Relaxed structures: I41/amd Sn(101) on Cmcm CrB(010)

4 cells of Sn(101) on 9 of CrB(010), with [1-1-1] along [001]; the film is strained by +0.7% and −3.1% in the plane and +1.6% along its normal. The learned potential PET-MAD placed the film on the substrate, for up to three pairs of terminations. DFT then relaxed up to 6 Å on each side of the interface, with the rest of the substrate held and the rest of the film rigid, and the same atoms of each slab alone.

The interface (B54Cr54Sn40), relaxed in r2SCAN+rVV10:
148
Lattice="-8.6958 0 0 -2.8986 -8.714 0 0 0 38.4" pbc="T T F"
Cr -9.421 -5.811 7.29
Cr -6.523 -5.811 7.29
Cr -3.624 -5.811 7.29
Cr -9.421 -2.906 7.29
Cr -6.523 -2.906 7.29
Cr -3.624 -2.906 7.29
Cr -6.523 -0.002 7.29
Cr -3.624 -0.002 7.29
Cr -0.726 -0.002 7.29
B -10.869 -7.264 7.72
B -7.971 -7.264 7.72
B -5.072 -7.264 7.72
B -7.971 -4.359 7.72
B -5.072 -4.359 7.72
B -2.173 -4.359 7.72
B -7.971 -1.455 7.72
B -5.072 -1.455 7.72
B -2.173 -1.455 7.72
B -9.421 -7.262 8.805
B -6.522 -7.262 8.805
B -3.623 -7.262 8.805
B -9.421 -4.357 8.805
B -6.522 -4.357 8.805
B -3.623 -4.357 8.805
B -6.522 -1.452 8.805
B -3.623 -1.452 8.805
B -0.725 -1.452 8.805
Cr -10.869 -8.712 9.451
Cr -7.97 -8.712 9.451
Cr -5.072 -8.712 9.451
Cr -7.97 -5.807 9.451
Cr -5.072 -5.807 9.451
Cr -2.173 -5.807 9.451
Cr -7.97 -2.903 9.451
Cr -5.072 -2.903 9.451
Cr -2.173 -2.903 9.451
Cr -9.419 -7.261 11.055
Cr -6.521 -7.261 11.055
Cr -3.622 -7.261 11.055
Cr -9.419 -4.356 11.055
Cr -6.521 -4.356 11.055
Cr -3.622 -4.356 11.055
Cr -6.521 -1.452 11.055
Cr -3.622 -1.452 11.055
Cr -0.724 -1.452 11.055
B -7.971 -5.809 11.677
B -5.073 -5.809 11.677
B -2.174 -5.809 11.677
B -7.971 -2.905 11.677
B -5.073 -2.905 11.677
B -2.174 -2.905 11.677
B -7.971 0 11.677
B -5.073 0 11.677
B -2.174 0 11.677
B -9.421 -5.809 12.694
B -6.522 -5.809 12.694
B -3.623 -5.809 12.694
B -9.421 -2.905 12.694
B -6.522 -2.905 12.694
B -3.623 -2.905 12.694
B -6.522 0 12.694
B -3.623 0 12.694
B -0.725 0 12.694
Cr -10.873 -7.26 13.323
Cr -7.97 -7.261 13.323
Cr -5.073 -7.261 13.321
Cr -7.969 -4.357 13.324
Cr -5.074 -4.356 13.325
Cr -2.176 -4.356 13.325
Cr -7.974 -1.452 13.323
Cr -5.073 -1.453 13.324
Cr -2.175 -1.451 13.321
Cr -9.424 -8.708 14.94
Cr -6.523 -8.711 14.936
Cr -3.63 -8.712 14.935
Cr -9.426 -5.809 14.939
Cr -6.518 -5.803 14.938
Cr -3.634 -5.804 14.943
Cr -9.426 -2.906 14.936
Cr -6.522 -2.901 14.94
Cr -3.629 -2.906 14.94
B -10.869 -7.26 15.589
B -7.978 -7.257 15.586
B -5.08 -7.256 15.592
B -7.978 -4.351 15.589
B -5.075 -4.352 15.605
B -2.178 -4.361 15.597
B -7.971 -1.452 15.588
B -2.179 -1.453 15.584
B -5.082 -1.444 15.591
B -9.426 -7.261 16.611
B -6.521 -7.256 16.583
B -3.634 -7.258 16.567
B -9.426 -4.361 16.595
B -3.63 -4.356 16.59
B -6.525 -4.347 16.58
B -0.733 -1.452 16.558
B -6.528 -1.442 16.598
B -3.625 -1.445 16.561
Cr -7.962 -8.698 17.17
Cr -5.074 -8.708 17.185
Cr -7.959 -5.807 17.156
Cr -5.082 -5.809 17.21
Cr -2.192 -5.824 17.178
Cr -7.983 -2.9 17.176
Cr -5.072 -2.883 17.186
Cr -2.183 -2.905 17.175
Cr -8 0 17.173
Sn -3.49 -7.342 19.154
Sn -6.767 -7.14 19.213
Sn -3.565 -4.35 19.239
Sn -6.557 -4.039 19.216
Sn -0.707 -1.74 19.154
Sn -3.664 -1.406 19.157
Sn -9.381 -5.056 19.285
Sn -6.565 -0.839 19.292
Sn -8.35 -6.445 21.927
Sn -3.981 -6.285 21.93
Sn -9.111 -1.961 22.046
Sn -4.537 -1.872 22.029
Sn -6.215 -4.372 22.265
Sn -6.829 -0.194 22.766
Sn -1.73 -4.521 22.858
Sn -2.377 -0.05 22.948
Sn -7.173 -7.365 24.699
Sn -2.825 -7.365 24.699
Sn -7.897 -3.008 24.699
Sn -3.549 -3.008 24.699
Sn -9.343 -5.496 25.592
Sn -4.995 -5.496 25.592
Sn -5.72 -1.139 25.592
Sn -1.372 -1.139 25.592
Sn -10.383 -8.374 27.505
Sn -6.036 -8.374 27.505
Sn -6.76 -4.017 27.505
Sn -2.412 -4.017 27.505
Sn -8.2 -6.504 28.49
Sn -3.853 -6.504 28.49
Sn -8.925 -2.147 28.49
Sn -4.577 -2.147 28.49
Sn -10.097 -4.903 30.308
Sn -5.749 -4.903 30.308
Sn -6.474 -0.546 30.308
Sn -2.126 -0.546 30.308
Sn -7.159 -7.416 31.23
Sn -2.811 -7.416 31.23
Sn -7.884 -3.059 31.23
Sn -3.536 -3.059 31.23

The strained slab of I41/amd Sn(101) alone (Sn40), relaxed in r2SCAN+rVV10:
40
Lattice="-8.6958 0 0 -2.8986 -8.714 0 0 0 25.6" pbc="T T F"
Sn -9.428 -5.254 6.752
Sn -5.08 -5.253 6.767
Sn -5.808 -0.894 6.757
Sn -1.456 -0.897 6.76
Sn -10.83 -7.759 7.682
Sn -6.481 -7.763 7.681
Sn -7.209 -3.402 7.678
Sn -2.854 -3.405 7.684
Sn -8.395 -6.195 9.503
Sn -4.044 -6.198 9.513
Sn -9.117 -1.838 9.509
Sn -4.771 -1.84 9.504
Sn -9.839 -8.679 10.472
Sn -5.495 -8.681 10.472
Sn -6.219 -4.322 10.469
Sn -1.869 -4.323 10.475
Sn -7.289 -7.203 12.366
Sn -2.941 -7.203 12.366
Sn -8.014 -2.846 12.366
Sn -3.666 -2.846 12.366
Sn -9.46 -5.335 13.259
Sn -5.112 -5.335 13.259
Sn -5.836 -0.978 13.259
Sn -1.488 -0.978 13.259
Sn -10.5 -8.212 15.172
Sn -6.152 -8.212 15.172
Sn -6.877 -3.855 15.172
Sn -2.529 -3.855 15.172
Sn -8.317 -6.343 16.157
Sn -3.969 -6.343 16.157
Sn -9.041 -1.986 16.157
Sn -4.694 -1.986 16.157
Sn -10.213 -4.741 17.975
Sn -5.865 -4.741 17.975
Sn -6.59 -0.384 17.975
Sn -2.242 -0.384 17.975
Sn -7.276 -7.255 18.896
Sn -2.928 -7.255 18.896
Sn -8 -2.898 18.896
Sn -3.652 -2.898 18.896

The interface (B54Cr54Sn40), relaxed in r2SCAN+rVV10:
148
Lattice="-8.6958 0 0 -2.8986 -8.714 0 0 0 38.4" pbc="T T F"
B -9.418 -5.809 6.975
B -6.52 -5.809 6.975
B -3.621 -5.809 6.975
B -9.418 -2.905 6.975
B -6.52 -2.905 6.975
B -3.621 -2.905 6.975
B -6.52 0 6.975
B -3.621 0 6.975
B -0.722 0 6.975
Cr -10.868 -7.262 7.326
Cr -7.969 -7.262 7.326
Cr -5.07 -7.262 7.326
Cr -7.969 -4.357 7.326
Cr -5.07 -4.357 7.326
Cr -2.172 -4.357 7.326
Cr -7.969 -1.452 7.326
Cr -5.07 -1.452 7.326
Cr -2.172 -1.452 7.326
Cr -9.42 -5.811 9.052
Cr -6.522 -5.811 9.052
Cr -3.623 -5.811 9.052
Cr -9.42 -2.906 9.052
Cr -6.522 -2.906 9.052
Cr -3.623 -2.906 9.052
Cr -6.522 -0.002 9.052
Cr -3.623 -0.002 9.052
Cr -0.725 -0.002 9.052
B -10.87 -7.263 9.603
B -7.972 -7.263 9.603
B -5.073 -7.263 9.603
B -7.972 -4.358 9.603
B -5.073 -4.358 9.603
B -2.174 -4.358 9.603
B -7.971 -1.454 9.603
B -5.073 -1.454 9.603
B -2.174 -1.454 9.603
B -9.421 -7.262 10.661
B -6.522 -7.262 10.661
B -3.624 -7.262 10.661
B -9.421 -4.357 10.661
B -6.522 -4.357 10.661
B -3.624 -4.357 10.661
B -6.522 -1.453 10.661
B -3.624 -1.453 10.661
B -0.725 -1.453 10.661
Cr -7.971 -5.809 11.279
Cr -5.073 -5.809 11.279
Cr -2.174 -5.809 11.279
Cr -7.971 -2.905 11.279
Cr -5.073 -2.905 11.279
Cr -2.174 -2.905 11.279
Cr -7.971 0 11.279
Cr -5.073 0 11.279
Cr -2.174 0 11.279
Cr -9.418 -7.261 12.896
Cr -6.521 -7.262 12.905
Cr -3.625 -7.261 12.899
Cr -9.418 -4.356 12.898
Cr -6.521 -4.358 12.901
Cr -3.623 -4.357 12.9
Cr -6.521 -1.455 12.896
Cr -3.622 -1.452 12.899
Cr -0.725 -1.453 12.898
B -5.072 -8.712 13.535
B -7.971 -5.81 13.532
B -5.071 -5.81 13.537
B -2.173 -5.808 13.529
B -7.97 -2.905 13.533
B -5.072 -2.907 13.535
B -2.172 -2.904 13.532
B -7.97 -0.001 13.527
B -5.072 0 13.533
B -9.42 -5.808 14.562
B -6.521 -5.81 14.566
B -3.619 -5.81 14.561
B -9.419 -2.904 14.569
B -6.521 -2.905 14.566
B -3.622 -2.905 14.563
B -6.522 -0.002 14.563
B -3.623 -0.001 14.569
B -0.722 0 14.564
Cr -10.864 -7.264 15.135
Cr -7.975 -7.257 15.148
Cr -7.969 -4.359 15.142
Cr -2.17 -4.356 15.145
Cr -5.07 -1.455 15.14
Cr -7.97 -1.45 15.139
Cr -2.173 -1.45 15.14
Cr -5.071 -7.265 15.158
Cr -5.074 -4.361 15.157
Cr -3.61 -5.819 16.834
Cr -3.624 -2.886 16.848
Cr -9.438 -8.695 16.869
Cr -9.425 -5.796 16.863
Cr -6.534 -5.806 16.858
Cr -9.423 -2.91 16.893
Cr -6.51 -2.935 16.871
Cr -3.601 -0.002 16.88
Cr -0.727 -0.008 16.862
B -7.973 -7.274 17.23
B -2.195 -4.359 17.244
B -7.971 -4.346 17.247
B -7.936 -1.461 17.201
B -2.175 -1.465 17.232
B -5.103 -1.431 17.221
B -10.879 -7.254 17.258
B -5.056 -7.252 17.285
B -5.042 -4.382 17.299
Sn -8.073 -6.298 19.343
Sn -4.017 -1.819 19.304
Sn -8.859 -1.391 19.328
Sn -9.982 -4.14 19.439
Sn -6.336 -3.931 19.419
Sn -5.218 -8.211 19.482
Sn -3.884 -5.594 19.507
Sn -6.358 -0.112 20.212
Sn -11.07 -7.154 21.987
Sn -7.456 -2.904 22.13
Sn -3.077 -2.711 22.143
Sn -6.643 -7.131 22.163
Sn -8.891 -5.386 23.016
Sn -4.441 -5.247 22.975
Sn -5.268 -0.931 22.975
Sn -0.823 -0.932 23.023
Sn -9.943 -8.14 24.849
Sn -5.595 -8.14 24.849
Sn -6.32 -3.783 24.849
Sn -1.972 -3.783 24.849
Sn -7.766 -6.272 25.742
Sn -3.418 -6.272 25.742
Sn -8.491 -1.915 25.742
Sn -4.143 -1.915 25.742
Sn -9.531 -4.793 27.655
Sn -5.183 -4.793 27.655
Sn -5.908 -0.435 27.655
Sn -1.56 -0.435 27.655
Sn -10.971 -7.28 28.64
Sn -6.623 -7.28 28.64
Sn -7.348 -2.923 28.64
Sn -3 -2.923 28.64
Sn -8.52 -5.678 30.458
Sn -4.172 -5.678 30.458
Sn -4.896 -1.321 30.458
Sn -0.548 -1.321 30.458
Sn -9.93 -8.192 31.38
Sn -5.582 -8.192 31.38
Sn -6.306 -3.835 31.38
Sn -1.959 -3.835 31.38
